Relaxed crystal structures

BaPtGe3 (I4mm), relaxed in r2SCAN:
{"group": "I4mm", "cell": {"a": 4.588, "c": 10.291}, "sites": [["Ba", "2a", 0, 0, 0], ["Pt", "2a", 0, 0, 0.3507], ["Ge", "2a", 0, 0, 0.5993], ["Ge", "4b", 0, 0.5, 0.2453]]}

SrIrGe2As (I4mm), relaxed in r2SCAN:
{"group": "I4mm", "cell": {"a": 4.464, "c": 10.226}, "sites": [["Sr", "2a", 0, 0, 0], ["Ir", "2a", 0, 0, 0.3405], ["As", "2a", 0, 0, 0.5769], ["Ge", "4b", 0, 0.5, 0.2399]]}

BaAuGe3 (I4mm), relaxed in r2SCAN:
{"group": "I4mm", "cell": {"a": 4.695, "c": 10.321}, "sites": [["Ba", "2a", 0, 0, 0], ["Au", "2a", 0, 0, 0.3597], ["Ge", "2a", 0, 0, 0.6155], ["Ge", "4b", 0, 0.5, 0.2455]]}

BaPtGe2Sb (I4mm), relaxed in r2SCAN:
{"group": "I4mm", "cell": {"a": 4.759, "c": 10.458}, "sites": [["Ba", "2a", 0, 0, 0], ["Pt", "2a", 0, 0, 0.3356], ["Sb", "2a", 0, 0, 0.5966], ["Ge", "4b", 0, 0.5, 0.2505]]}

BaAgGe3 (I4mm), relaxed in r2SCAN:
{"group": "I4mm", "cell": {"a": 4.673, "c": 10.565}, "sites": [["Ba", "2a", 0, 0, 0], ["Ag", "2a", 0, 0, 0.3654], ["Ge", "2a", 0, 0, 0.618], ["Ge", "4b", 0, 0.5, 0.246]]}

SrAuGe3 (I4mm), relaxed in r2SCAN:
{"group": "I4mm", "cell": {"a": 4.61, "c": 10.209}, "sites": [["Sr", "2a", 0, 0, 0], ["Au", "2a", 0, 0, 0.3642], ["Ge", "2a", 0, 0, 0.6145], ["Ge", "4b", 0, 0.5, 0.2449]]}

BaAuGe2Si (I4mm), relaxed in r2SCAN:
{"group": "I4mm", "cell": {"a": 4.631, "c": 10.202}, "sites": [["Ba", "2a", 0, 0, 0], ["Au", "2a", 0, 0, 0.3702], ["Si", "2a", 0, 0, 0.6188], ["Ge", "4b", 0, 0.5, 0.2444]]}

BaAuSnGe2 (I4mm), relaxed in r2SCAN:
{"group": "I4mm", "cell": {"a": 4.827, "c": 10.642}, "sites": [["Ba", "2a", 0, 0, 0], ["Au", "2a", 0, 0, 0.3532], ["Sn", "2a", 0, 0, 0.6147], ["Ge", "4b", 0, 0.5, 0.2534]]}

BaPtGe2As (I4mm), relaxed in r2SCAN:
{"group": "I4mm", "cell": {"a": 4.636, "c": 10.173}, "sites": [["Ba", "2a", 0, 0, 0], ["Pt", "2a", 0, 0, 0.3414], ["As", "2a", 0, 0, 0.5984], ["Ge", "4b", 0, 0.5, 0.2447]]}

CaPtGe3 (I4mm), relaxed in r2SCAN:
{"group": "I4mm", "cell": {"a": 4.43, "c": 10.09}, "sites": [["Ca", "2a", 0, 0, 0], ["Pt", "2a", 0, 0, 0.3547], ["Ge", "2a", 0, 0, 0.5951], ["Ge", "4b", 0, 0.5, 0.2418]]}
